Relaxed structures from a DFT study of these cases:
- tricarbonyl(trimethylenemethane)ruthenium adsorbed on a full inhibitor layer of aniline (bound by aniline + OH* → C6H6N* + H2O; 4.2 per nm²) on Cu2O(100) with 5.6 bridging OH per nm² (a model of copper's native oxide)
- the reaction O-H* + Ru(tmm)(CO)3 → O-Ru(CO)3(tmm·H)* (Ru(tmm)(CO)3 = tricarbonyl(trimethylenemethane)ruthenium) at a full inhibitor layer of aniline (bound by aniline + OH* → C6H6N* + H2O; 4.2 per nm²) on Cu2O(100) with 5.6 bridging OH per nm² (a model of copper's native oxide)
- the reaction Ru(tmm)(CO)3 → Ru(tmm)(CO)2* + CO (Ru(tmm)(CO)3 = tricarbonyl(trimethylenemethane)ruthenium) at a full inhibitor layer of aniline (bound by aniline + OH* → C6H6N* + H2O; 4.2 per nm²) on Cu2O(100) with 5.6 bridging OH per nm² (a model of copper's native oxide)
- tricarbonyl(trimethylenemethane)ruthenium adsorbed on a full inhibitor layer of aniline (bound by aniline + OH* → C6H6N* + H2O; 4.2 per nm²), less one molecule per cell, on Cu2O(100) with 5.6 bridging OH per nm² (a model of copper's native oxide)
- the reaction Ru(tmm)(CO)3 → Ru(tmm)(CO)2* + CO (Ru(tmm)(CO)3 = tricarbonyl(trimethylenemethane)ruthenium) at a full inhibitor layer of aniline (bound by aniline + OH* → C6H6N* + H2O; 4.2 per nm²), less one molecule per cell, on Cu2O(100) with 5.6 bridging OH per nm² (a model of copper's native oxide)
- the reaction O-H* + Ru(tmm)(CO)3 → O-Ru(CO)3(tmm·H)* (Ru(tmm)(CO)3 = tricarbonyl(trimethylenemethane)ruthenium) at a full inhibitor layer of aniline (bound by aniline + OH* → C6H6N* + H2O; 4.2 per nm²), less one molecule per cell, on Cu2O(100) with 5.6 bridging OH per nm² (a model of copper's native oxide)

They can include metastable forms and reference structures, such as a clean host or a free molecule. Learned potentials proposed many of the starting structures, and made any amorphous part.

A slab (C43Cu64H52N6O37Ru), relaxed in r2SCAN+rVV10 with the first 56 atoms held:
203
Lattice="11.9648 0 0 0 11.9648 0 0 0 32.5" pbc="T T F"
H 2.984 0.804 6.008
H 8.967 0.816 6.012
H 5.975 3.802 6.002
H 11.955 3.81 6.005
H 2.991 6.791 6.003
H 8.97 6.787 6
H 5.982 9.79 6.003
H 11.963 9.783 6.015
O 5.976 2.989 6.521
O 11.957 2.994 6.521
O 2.989 5.976 6.522
O 8.971 5.975 6.521
O 5.98 8.975 6.521
O 11.962 8.967 6.53
O 2.984 11.954 6.526
O 8.966 11.963 6.525
Cu 1.565 0.014 7.71
Cu 4.402 0.014 7.711
Cu 7.549 0.019 7.711
Cu 10.384 0.017 7.71
Cu 1.411 3.013 7.706
Cu 4.558 3.011 7.706
Cu 7.394 3.013 7.707
Cu 10.54 3.014 7.707
Cu 1.57 6.001 7.707
Cu 4.406 5.999 7.708
Cu 7.552 5.999 7.706
Cu 10.388 6.001 7.708
Cu 1.416 8.988 7.714
Cu 4.563 8.997 7.707
Cu 7.397 8.995 7.708
Cu 10.542 8.988 7.713
O 5.975 0.001 8.656
O 2.984 2.989 8.651
O 8.967 2.991 8.653
O 5.98 5.982 8.652
O 11.962 5.983 8.652
O 2.992 8.972 8.655
O 8.968 8.971 8.656
O 11.957 11.963 8.655
Cu 2.983 1.487 9.713
Cu 5.978 1.505 9.71
Cu 8.969 1.488 9.714
Cu 11.959 1.503 9.708
Cu 2.985 4.491 9.708
Cu 5.98 4.481 9.716
Cu 8.97 4.493 9.71
Cu 11.96 4.482 9.714
Cu 2.989 7.469 9.715
Cu 5.978 7.486 9.708
Cu 8.969 7.469 9.718
Cu 11.961 7.485 9.71
Cu 2.986 10.476 9.71
Cu 5.977 10.463 9.717
Cu 8.969 10.476 9.71
Cu 11.958 10.46 9.715
O 0.02 2.994 10.789
O 6.014 2.995 10.792
O 3 5.976 10.803
O 8.974 5.975 10.806
O 0.009 8.973 10.787
O 5.984 8.972 10.785
O 2.964 11.957 10.78
O 8.937 11.957 10.78
Cu 1.465 0.074 11.838
Cu 4.457 0.063 11.845
Cu 7.442 0.06 11.846
Cu 10.431 0.074 11.842
Cu 1.535 3.024 11.834
Cu 1.516 8.919 11.844
Cu 7.49 8.909 11.842
Cu 4.528 3.021 11.867
Cu 7.52 3.011 11.85
Cu 10.503 3.009 11.875
Cu 4.512 5.948 11.869
Cu 10.494 5.945 11.859
Cu 1.518 5.971 11.911
Cu 7.495 5.962 11.917
Cu 4.506 8.925 11.881
Cu 10.483 8.923 11.866
O 5.945 0.165 12.905
O 11.928 0.201 12.887
O 3.025 3.004 12.914
O 9.006 2.969 12.934
O 2.998 8.824 12.929
O 8.979 8.809 12.917
O 0.004 5.985 12.971
O 5.986 5.975 12.984
Cu 6.113 10.448 13.667
Cu 0.098 10.498 13.672
Cu 8.947 1.318 13.775
Cu 2.992 1.355 13.758
Cu 0.007 7.644 13.834
Cu 3.083 10.449 13.793
Cu 9.052 10.434 13.784
Cu 0.299 1.704 13.911
Cu 6.253 1.677 13.925
Cu 0.215 4.411 13.941
Cu 6.199 4.399 13.95
Cu 9.114 4.538 13.906
Cu 3.095 4.571 13.898
Cu 3.213 7.243 13.88
Cu 9.201 7.229 13.87
Cu 6.015 7.627 13.859
N 0.333 9.125 14.948
O 2.985 11.89 14.938
N 6.348 9.098 14.982
O 8.955 11.853 14.962
N 6.543 3.03 15.21
N 0.586 3.05 15.203
N 3.484 5.89 15.18
N 9.505 5.878 15.163
H 1.334 9.164 15.152
H 7.342 9.153 15.21
H 4.486 5.757 15.333
H 10.511 5.766 15.307
H 7.537 3.125 15.421
H 1.578 3.17 15.412
H 10.08 2.151 15.517
H 4.021 2.271 15.524
H 3.725 11.898 15.563
H 9.714 11.856 15.562
H 0.989 6.718 15.701
H 7.016 6.692 15.71
H 4.032 8.167 15.92
H 9.943 8.244 15.868
C 5.596 9.614 16.076
C 11.596 9.585 16.1
C 5.838 2.945 16.437
C 11.851 2.934 16.431
C 8.893 5.953 16.44
C 4.369 9.058 16.436
C 10.555 2.413 16.462
C 4.511 2.509 16.468
C 2.866 5.997 16.451
C 10.357 9.054 16.46
H 7.011 11.185 16.5
C 7.591 6.43 16.595
C 1.564 6.481 16.593
H 1.127 11.055 16.585
C 6.058 10.74 16.777
C 0.178 10.615 16.88
C 3.595 9.624 17.444
H 10.622 5.214 17.483
H 4.592 5.283 17.515
C 0.485 3.296 17.641
C 6.461 3.258 17.649
H 7.478 3.636 17.649
H 1.468 3.754 17.639
C 9.62 5.615 17.585
C 3.591 5.691 17.606
C 9.679 9.527 17.579
H 8.91 1.749 17.656
H 2.829 1.95 17.659
C 9.899 2.195 17.662
C 3.841 2.336 17.667
H 2.651 9.162 17.71
H 8.725 9.084 17.847
C 5.274 11.311 17.769
C 7.05 6.625 17.858
C 1.024 6.714 17.851
H 0.025 7.129 17.931
H 6.052 7.037 17.951
C 11.464 11.081 17.996
C 4.033 10.767 18.101
H 5.622 0.243 18.266
C 10.229 10.541 18.353
H 11.891 11.89 18.578
C 11.785 3.083 18.844
C 9.07 5.796 18.847
C 10.513 2.521 18.867
C 4.471 2.629 18.874
C 5.779 3.101 18.851
C 3.043 5.911 18.863
H 3.421 11.229 18.867
C 7.789 6.314 18.995
C 1.763 6.436 18.997
H 9.702 10.916 19.222
H 9.66 5.529 19.717
H 3.634 5.673 19.74
O 7.826 0.681 19.82
H 10.002 2.344 19.805
H 3.946 2.496 19.812
H 0.31 3.368 19.769
H 6.287 3.352 19.775
H 7.365 6.472 19.98
H 1.344 6.628 19.977
O 5.542 8.505 20.023
C 7.223 0.009 20.525
C 5.823 9.429 20.634
O 3.608 0.366 21.621
C 4.617 11.79 21.667
Ru 6.295 10.886 21.789
H 9.031 10.463 22.501
H 8.148 8.853 22.557
C 8.11 9.927 22.692
H 7.98 0.516 23.459
H 5.914 8.708 23.598
C 7.176 10.473 23.627
C 7.082 11.9 23.626
C 5.924 9.786 23.706
H 6.316 0.406 24.23
H 5.134 10.212 24.311

A slab (C43Cu64H52N6O37Ru), relaxed in r2SCAN+rVV10 with the first 56 atoms held:
203
Lattice="11.9648 0 0 0 11.9648 0 0 0 32.5" pbc="T T F"
H 2.984 0.804 6.008
H 8.967 0.816 6.012
H 5.975 3.802 6.002
H 11.955 3.81 6.005
H 2.991 6.791 6.003
H 8.97 6.787 6
H 5.982 9.79 6.003
H 11.963 9.783 6.015
O 5.976 2.989 6.521
O 11.957 2.994 6.521
O 2.989 5.976 6.522
O 8.971 5.975 6.521
O 5.98 8.975 6.521
O 11.962 8.967 6.53
O 2.984 11.954 6.526
O 8.966 11.963 6.525
Cu 1.565 0.014 7.71
Cu 4.402 0.014 7.711
Cu 7.549 0.019 7.711
Cu 10.384 0.017 7.71
Cu 1.411 3.013 7.706
Cu 4.558 3.011 7.706
Cu 7.394 3.013 7.707
Cu 10.54 3.014 7.707
Cu 1.57 6.001 7.707
Cu 4.406 5.999 7.708
Cu 7.552 5.999 7.706
Cu 10.388 6.001 7.708
Cu 1.416 8.988 7.714
Cu 4.563 8.997 7.707
Cu 7.397 8.995 7.708
Cu 10.542 8.988 7.713
O 5.975 0.001 8.656
O 2.984 2.989 8.651
O 8.967 2.991 8.653
O 5.98 5.982 8.652
O 11.962 5.983 8.652
O 2.992 8.972 8.655
O 8.968 8.971 8.656
O 11.957 11.963 8.655
Cu 2.983 1.487 9.713
Cu 5.978 1.505 9.71
Cu 8.969 1.488 9.714
Cu 11.959 1.503 9.708
Cu 2.985 4.491 9.708
Cu 5.98 4.481 9.716
Cu 8.97 4.493 9.71
Cu 11.96 4.482 9.714
Cu 2.989 7.469 9.715
Cu 5.978 7.486 9.708
Cu 8.969 7.469 9.718
Cu 11.961 7.485 9.71
Cu 2.986 10.476 9.71
Cu 5.977 10.463 9.717
Cu 8.969 10.476 9.71
Cu 11.958 10.46 9.715
O 0.021 2.994 10.791
O 6.013 2.995 10.793
O 2.985 5.975 10.804
O 8.985 5.976 10.807
O 0.016 8.973 10.786
O 5.994 8.973 10.784
O 2.959 11.957 10.779
O 8.95 11.958 10.779
Cu 1.467 0.077 11.843
Cu 4.456 0.073 11.835
Cu 7.452 0.077 11.836
Cu 10.443 0.079 11.842
Cu 1.533 3.028 11.842
Cu 7.522 3.027 11.848
Cu 1.522 8.919 11.842
Cu 7.506 8.915 11.834
Cu 4.526 3.025 11.87
Cu 10.503 3.023 11.876
Cu 4.504 5.948 11.859
Cu 10.496 5.949 11.875
Cu 1.51 5.972 11.921
Cu 7.5 5.965 11.911
Cu 4.509 8.925 11.871
Cu 10.499 8.926 11.873
O 5.949 0.192 12.885
O 11.933 0.196 12.896
O 3.024 3.01 12.923
O 9.006 3.004 12.936
O 3.005 8.822 12.925
O 8.99 8.82 12.918
O 0.003 5.987 12.993
O 5.983 5.978 12.966
Cu 0.122 10.483 13.661
Cu 6.119 10.486 13.658
Cu 8.958 1.341 13.759
Cu 3.014 1.363 13.771
Cu 6.032 7.634 13.825
Cu 9.087 10.444 13.782
Cu 3.111 10.452 13.778
Cu 0.309 1.699 13.918
Cu 6.253 1.694 13.92
Cu 6.184 4.41 13.949
Cu 3.137 4.564 13.919
Cu 9.084 4.574 13.916
Cu 3.213 7.238 13.875
Cu 9.203 7.254 13.891
Cu 0.037 7.644 13.859
Cu 0.235 4.417 13.962
N 6.376 9.114 14.934
O 3.036 11.886 14.938
O 8.993 11.872 14.943
N 0.387 9.129 14.959
H 1.391 9.181 15.146
H 7.376 9.156 15.143
N 0.593 3.043 15.211
N 6.55 3.042 15.203
N 3.519 5.902 15.184
N 9.475 5.903 15.189
H 4.524 5.793 15.33
H 10.477 5.77 15.339
H 1.583 3.149 15.433
H 7.549 3.149 15.388
H 10.059 2.212 15.481
H 3.791 11.884 15.543
H 9.755 11.893 15.539
H 4.066 2.178 15.618
H 1.042 6.758 15.744
H 6.988 6.752 15.729
H 4.011 8.246 15.816
H 10.053 8.216 15.974
C 5.658 9.59 16.067
C 11.656 9.629 16.097
C 10.524 2.458 16.434
C 11.838 2.934 16.428
C 4.406 9.073 16.398
C 4.584 2.443 16.54
C 5.886 2.943 16.454
C 2.904 5.967 16.462
C 8.861 6.004 16.465
C 10.441 9.079 16.505
H 1.145 11.173 16.479
C 1.605 6.455 16.623
C 7.564 6.501 16.616
H 7.156 11.048 16.584
C 6.188 10.629 16.848
C 0.208 10.727 16.804
H 4.627 5.201 17.496
H 10.577 5.248 17.513
C 3.683 9.589 17.468
H 8.839 1.841 17.593
C 9.839 2.258 17.621
C 6.537 3.309 17.636
H 7.527 3.749 17.59
C 3.623 5.597 17.602
C 9.584 5.672 17.613
C 9.746 9.611 17.587
C 0.466 3.262 17.651
H 1.472 3.667 17.669
H 2.713 9.162 17.701
H 2.972 1.834 17.809
C 3.971 2.255 17.769
C 1.052 6.602 17.888
C 7.031 6.724 17.878
H 8.809 9.156 17.891
C 5.463 11.139 17.914
C 11.472 11.26 17.876
H 0.056 7.018 17.988
H 6.037 7.148 17.967
C 4.202 10.631 18.226
C 10.252 10.71 18.271
H 11.87 0.164 18.391
H 5.875 11.958 18.494
C 10.437 2.574 18.837
C 11.729 3.087 18.839
C 4.638 2.584 18.944
C 5.917 3.123 18.866
C 3.059 5.726 18.865
C 9.044 5.886 18.874
C 1.773 6.23 19.019
C 7.771 6.427 19.018
H 3.634 11.043 19.051
H 9.701 11.14 19.1
H 1.083 9.826 19.523
H 3.638 5.421 19.73
H 9.633 5.629 19.748
H 9.901 2.426 19.767
H 0.245 3.354 19.772
H 6.446 3.412 19.767
H 4.159 2.435 19.904
H 1.334 6.335 20.004
H 7.359 6.614 20.003
H 2.396 8.667 20.082
C 1.589 9.337 20.348
O 1.898 1.313 20.43
C 1.982 0.358 21.059
H 11.363 10.634 21.115
C 0.862 9.099 21.555
O 5.122 10.322 21.826
C 11.896 10.126 21.909
C 3.995 10.488 21.924
Ru 2.097 10.699 22.047
H 2.442 7.888 22.417
C 1.641 8.583 22.638
H 11.395 10.072 22.868
H 1.183 8.49 23.615
C 2.052 11.476 23.797
O 1.994 11.917 24.852

A slab (C43Cu64H52N6O37Ru), relaxed in r2SCAN+rVV10 with the first 56 atoms held:
203
Lattice="11.9648 0 0 0 11.9648 0 0 0 32.5" pbc="T T F"
H 2.984 0.804 6.008
H 8.967 0.816 6.012
H 5.975 3.802 6.002
H 11.955 3.81 6.005
H 2.991 6.791 6.003
H 8.97 6.787 6
H 5.982 9.79 6.003
H 11.963 9.783 6.015
O 5.976 2.989 6.521
O 11.957 2.994 6.521
O 2.989 5.976 6.522
O 8.971 5.975 6.521
O 5.98 8.975 6.521
O 11.962 8.967 6.53
O 2.984 11.954 6.526
O 8.966 11.963 6.525
Cu 1.565 0.014 7.71
Cu 4.402 0.014 7.711
Cu 7.549 0.019 7.711
Cu 10.384 0.017 7.71
Cu 1.411 3.013 7.706
Cu 4.558 3.011 7.706
Cu 7.394 3.013 7.707
Cu 10.54 3.014 7.707
Cu 1.57 6.001 7.707
Cu 4.406 5.999 7.708
Cu 7.552 5.999 7.706
Cu 10.388 6.001 7.708
Cu 1.416 8.988 7.714
Cu 4.563 8.997 7.707
Cu 7.397 8.995 7.708
Cu 10.542 8.988 7.713
O 5.975 0.001 8.656
O 2.984 2.989 8.651
O 8.967 2.991 8.653
O 5.98 5.982 8.652
O 11.962 5.983 8.652
O 2.992 8.972 8.655
O 8.968 8.971 8.656
O 11.957 11.963 8.655
Cu 2.983 1.487 9.713
Cu 5.978 1.505 9.71
Cu 8.969 1.488 9.714
Cu 11.959 1.503 9.708
Cu 2.985 4.491 9.708
Cu 5.98 4.481 9.716
Cu 8.97 4.493 9.71
Cu 11.96 4.482 9.714
Cu 2.989 7.469 9.715
Cu 5.978 7.486 9.708
Cu 8.969 7.469 9.718
Cu 11.961 7.485 9.71
Cu 2.986 10.476 9.71
Cu 5.977 10.463 9.717
Cu 8.969 10.476 9.71
Cu 11.958 10.46 9.715
O 0.028 2.993 10.79
O 6.001 2.995 10.793
O 2.993 5.975 10.803
O 8.98 5.977 10.807
O 0.007 8.972 10.786
O 6.006 8.973 10.784
O 2.959 11.957 10.78
O 8.952 11.958 10.78
Cu 1.466 0.064 11.847
Cu 4.456 0.074 11.839
Cu 7.454 0.078 11.838
Cu 10.445 0.064 11.845
Cu 1.534 3.012 11.848
Cu 7.516 3.03 11.839
Cu 1.521 8.915 11.832
Cu 7.511 8.921 11.844
Cu 4.517 3.013 11.877
Cu 10.508 3.024 11.869
Cu 4.51 5.947 11.86
Cu 10.494 5.949 11.87
Cu 1.514 5.961 11.914
Cu 7.498 5.972 11.916
Cu 4.517 8.926 11.863
Cu 10.497 8.926 11.886
O 5.952 0.2 12.887
O 11.933 0.163 12.905
O 3.018 2.977 12.934
O 9.006 3.017 12.919
O 3.009 8.819 12.908
O 8.99 8.827 12.934
O 0.006 5.968 12.982
O 5.983 5.985 12.975
Cu 0.158 10.443 13.656
Cu 6.093 10.494 13.668
Cu 2.986 1.328 13.778
Cu 8.986 1.368 13.761
Cu 6.014 7.64 13.84
Cu 3.101 10.443 13.777
Cu 9.086 10.454 13.793
Cu 0.269 1.674 13.929
Cu 6.278 1.703 13.914
Cu 3.124 4.545 13.91
Cu 9.083 4.578 13.911
Cu 3.203 7.241 13.868
Cu 9.2 7.246 13.885
Cu 0.077 7.614 13.858
Cu 0.219 4.397 13.955
Cu 6.197 4.416 13.951
N 6.345 9.124 14.946
O 8.99 11.898 14.934
N 0.421 9.091 14.965
O 3.015 11.858 14.959
H 7.348 9.171 15.143
N 0.567 3.027 15.21
N 6.567 3.049 15.204
N 3.515 5.893 15.159
N 9.483 5.898 15.188
H 1.417 9.153 15.184
H 4.524 5.788 15.286
H 10.487 5.766 15.326
H 1.564 3.116 15.41
H 7.562 3.163 15.402
H 4.097 2.149 15.561
H 10.005 2.279 15.569
H 3.78 11.864 15.551
H 9.728 11.908 15.561
H 1.028 6.694 15.775
H 6.995 6.736 15.75
H 4.003 8.233 15.883
H 10.07 8.172 15.913
C 5.646 9.587 16.098
C 11.638 9.618 16.056
C 5.883 2.934 16.443
C 11.843 2.945 16.448
C 10.408 9.069 16.419
C 4.589 2.413 16.496
C 10.515 2.516 16.502
C 2.93 5.961 16.451
C 8.885 6.012 16.469
C 4.412 9.05 16.466
H 1.095 11.186 16.466
C 1.628 6.427 16.642
C 7.586 6.499 16.632
H 7.134 11.07 16.569
C 0.137 10.75 16.744
C 6.188 10.627 16.869
H 4.694 5.236 17.442
C 9.63 9.656 17.411
H 10.626 5.29 17.503
C 0.525 3.256 17.649
C 6.503 3.3 17.642
H 1.544 3.629 17.629
H 7.485 3.759 17.62
C 3.69 5.624 17.574
C 9.629 5.705 17.612
C 3.731 9.533 17.58
H 2.966 1.751 17.723
H 8.853 1.968 17.728
C 3.953 2.198 17.709
C 9.868 2.348 17.716
H 8.679 9.205 17.676
C 11.317 11.338 17.724
H 2.779 9.086 17.849
C 1.118 6.598 17.922
C 7.068 6.731 17.9
H 0.116 6.993 18.044
H 6.071 7.145 17.998
C 5.507 11.102 17.979
C 10.069 10.808 18.053
H 11.673 0.268 18.221
C 4.273 10.562 18.341
H 5.929 11.919 18.553
H 9.455 11.284 18.808
C 4.588 2.528 18.902
C 10.522 2.636 18.91
C 5.859 3.091 18.856
C 11.831 3.102 18.863
C 3.171 5.783 18.852
C 9.104 5.926 18.878
C 1.886 6.281 19.037
C 7.827 6.453 19.033
H 3.742 10.95 19.201
H 0.641 9.163 19.383
H 3.785 5.514 19.704
H 9.708 5.683 19.745
H 4.094 2.351 19.849
H 0.394 3.349 19.778
H 6.364 3.378 19.772
H 10.015 2.502 19.858
O 1.881 0.678 19.985
H 1.487 6.419 20.034
H 7.423 6.642 20.021
H 10.913 8.908 20.039
C 11.961 9.083 20.249
C 1.29 11.923 20.653
H 2.579 9.115 20.911
O 9.567 0.038 21.5
C 0.544 8.64 21.491
C 10.605 11.532 21.611
C 1.888 9.058 21.744
Ru 0.35 10.694 21.77
H 10.568 8.542 22.453
C 11.622 8.733 22.609
H 2.325 8.855 22.715
C 0.854 11.494 23.433
H 0.04 8.521 23.6
O 1.162 11.93 24.445

A slab (C36Cu64H46N6O34), relaxed in r2SCAN+rVV10 with the first 56 atoms held:
186
Lattice="11.9648 0 0 0 11.9648 0 0 0 27.5" pbc="T T F"
H 2.984 0.804 6.008
H 8.967 0.816 6.012
H 5.975 3.802 6.002
H 11.955 3.81 6.005
H 2.991 6.791 6.003
H 8.97 6.787 6
H 5.982 9.79 6.003
H 11.963 9.783 6.015
O 5.976 2.989 6.521
O 11.957 2.994 6.521
O 2.989 5.976 6.522
O 8.971 5.975 6.521
O 5.98 8.975 6.521
O 11.962 8.967 6.53
O 2.984 11.954 6.526
O 8.966 11.963 6.525
Cu 1.565 0.014 7.71
Cu 4.402 0.014 7.711
Cu 7.549 0.019 7.711
Cu 10.384 0.017 7.71
Cu 1.411 3.013 7.706
Cu 4.558 3.011 7.706
Cu 7.394 3.013 7.707
Cu 10.54 3.014 7.707
Cu 1.57 6.001 7.706
Cu 4.406 5.999 7.708
Cu 7.552 5.999 7.706
Cu 10.388 6.001 7.708
Cu 1.416 8.988 7.714
Cu 4.563 8.997 7.706
Cu 7.397 8.995 7.708
Cu 10.542 8.988 7.713
O 5.975 0.001 8.656
O 2.984 2.989 8.651
O 8.967 2.991 8.653
O 5.98 5.982 8.652
O 11.962 5.983 8.652
O 2.992 8.972 8.655
O 8.968 8.971 8.656
O 11.957 11.963 8.655
Cu 2.983 1.487 9.713
Cu 5.978 1.505 9.71
Cu 8.969 1.488 9.714
Cu 11.959 1.503 9.708
Cu 2.985 4.491 9.708
Cu 5.98 4.481 9.716
Cu 8.97 4.493 9.71
Cu 11.96 4.482 9.714
Cu 2.989 7.469 9.715
Cu 5.978 7.486 9.708
Cu 8.969 7.469 9.718
Cu 11.961 7.485 9.71
Cu 2.986 10.476 9.71
Cu 5.977 10.463 9.717
Cu 8.969 10.476 9.71
Cu 11.958 10.46 9.715
O 0.026 2.994 10.79
O 6.011 2.995 10.793
O 2.995 5.975 10.803
O 8.976 5.976 10.806
O 0.008 8.973 10.787
O 5.994 8.973 10.785
O 2.963 11.957 10.779
O 8.948 11.957 10.779
Cu 1.469 0.074 11.842
Cu 4.459 0.071 11.839
Cu 7.453 0.069 11.842
Cu 10.443 0.072 11.84
Cu 1.538 3.024 11.841
Cu 7.522 3.021 11.845
Cu 1.517 8.918 11.84
Cu 7.5 8.913 11.842
Cu 4.525 3.019 11.871
Cu 10.508 3.017 11.874
Cu 4.51 5.947 11.864
Cu 10.493 5.947 11.864
Cu 1.515 5.968 11.912
Cu 7.495 5.965 11.916
Cu 4.508 8.927 11.87
Cu 10.487 8.921 11.873
O 5.951 0.186 12.891
O 11.933 0.191 12.894
O 3.025 2.999 12.926
O 9.009 2.989 12.93
O 3.002 8.825 12.922
O 8.982 8.816 12.925
O 0.004 5.979 12.976
O 5.984 5.976 12.979
Cu 0.12 10.487 13.677
Cu 6.106 10.482 13.671
Cu 3.001 1.349 13.77
Cu 8.981 1.337 13.772
Cu 0.036 7.634 13.843
Cu 6.012 7.632 13.843
Cu 3.102 10.45 13.786
Cu 9.085 10.442 13.787
Cu 0.297 1.697 13.915
Cu 6.276 1.69 13.916
Cu 3.126 4.563 13.91
Cu 9.112 4.553 13.915
Cu 3.218 7.245 13.877
Cu 9.201 7.236 13.879
Cu 0.217 4.408 13.95
Cu 6.201 4.406 13.953
O 3.026 11.879 14.949
N 0.377 9.114 14.952
N 6.357 9.112 14.951
O 9.011 11.87 14.953
H 1.379 9.158 15.148
H 7.359 9.151 15.149
N 0.594 3.043 15.203
N 6.572 3.036 15.204
N 3.513 5.897 15.175
N 9.498 5.889 15.179
H 4.519 5.781 15.316
H 10.503 5.776 15.323
H 7.569 3.143 15.398
H 1.59 3.156 15.397
H 3.788 11.883 15.546
H 9.776 11.875 15.547
H 4.078 2.201 15.563
H 10.076 2.177 15.568
H 1.032 6.741 15.737
H 7.013 6.728 15.733
H 9.99 8.239 15.874
H 4.003 8.251 15.885
C 5.658 9.591 16.098
C 11.642 9.579 16.104
C 5.891 2.926 16.443
C 11.879 2.932 16.443
C 4.582 2.443 16.498
C 10.576 2.433 16.501
C 2.908 5.987 16.456
C 8.889 5.978 16.458
C 4.416 9.072 16.462
C 10.4 9.054 16.46
C 1.611 6.479 16.619
C 7.591 6.467 16.617
H 1.18 11.039 16.596
H 7.166 11.053 16.572
C 0.223 10.611 16.881
C 6.208 10.63 16.864
H 4.638 5.235 17.489
H 10.619 5.235 17.497
C 0.547 3.281 17.641
C 6.527 3.259 17.643
H 1.541 3.715 17.617
H 7.527 3.68 17.623
C 3.64 5.648 17.597
C 9.62 5.644 17.602
C 9.709 9.546 17.563
C 3.73 9.576 17.562
H 2.941 1.826 17.72
H 8.945 1.802 17.729
C 3.944 2.239 17.71
C 9.942 2.229 17.716
H 2.772 9.144 17.832
H 8.752 9.109 17.827
C 1.083 6.684 17.886
C 7.059 6.674 17.883
H 0.088 7.104 17.984
H 6.064 7.094 17.978
C 5.518 11.132 17.957
C 11.493 11.102 17.977
C 4.273 10.613 18.311
C 10.248 10.578 18.322
H 5.945 11.951 18.524
H 11.916 11.918 18.552
C 4.59 2.545 18.904
C 10.585 2.548 18.907
C 5.879 3.066 18.858
C 11.867 3.086 18.857
C 3.104 5.842 18.863
C 9.079 5.838 18.866
C 1.828 6.373 19.019
C 7.802 6.367 19.018
H 3.735 11.014 19.162
H 9.707 10.971 19.175
H 3.698 5.577 19.73
H 9.673 5.578 19.735
H 6.395 3.332 19.774
H 0.415 3.365 19.771
H 4.094 2.385 19.853
H 10.092 2.386 19.858
H 1.418 6.544 20.007
H 7.39 6.538 20.005
